Relaxed structures: R3m GeTe(11-20) on F-43m SiC(110)

1 cell of GeTe(11-20) on 2 of SiC(110), with [1-10-1] along [001]; the film is strained by +4.2% and −0.9% in the plane and −0.5% along its normal. The learned potential PET-MAD placed the film on the substrate, for up to three pairs of terminations. DFT then relaxed up to 6 Å on each side of the interface, with the rest of the substrate held and the rest of the film rigid, and the same atoms of each slab alone.

The strained slab of R3m GeTe(11-20) alone (11 Ge and 11 Te atoms), relaxed in r2SCAN+rVV10:
22
Lattice="0 4.3503 0 -6.1523 0 0 0 0 34.56" pbc="T T F"
Te -2.833 1.018 6.901
Ge -5.486 1 7.103
Ge -2.596 3.296 8.763
Te -5.853 3.148 8.902
Te -2.81 1.046 11.05
Ge -5.521 1.22 11.169
Te -5.86 3.236 13.128
Ge -2.566 3.521 13.125
Te -2.784 1.061 15.205
Ge -5.642 1.346 15.202
Te -5.86 3.236 17.283
Ge -2.566 3.521 17.279
Te -2.784 1.061 19.36
Ge -5.642 1.346 19.357
Te -5.86 3.236 21.437
Ge -2.566 3.521 21.434
Ge -5.528 1.238 23.408
Te -2.796 1.06 23.491
Te -5.87 3.169 25.705
Ge -2.627 3.306 25.877
Ge -5.544 1.031 27.498
Te -2.827 1.038 27.736
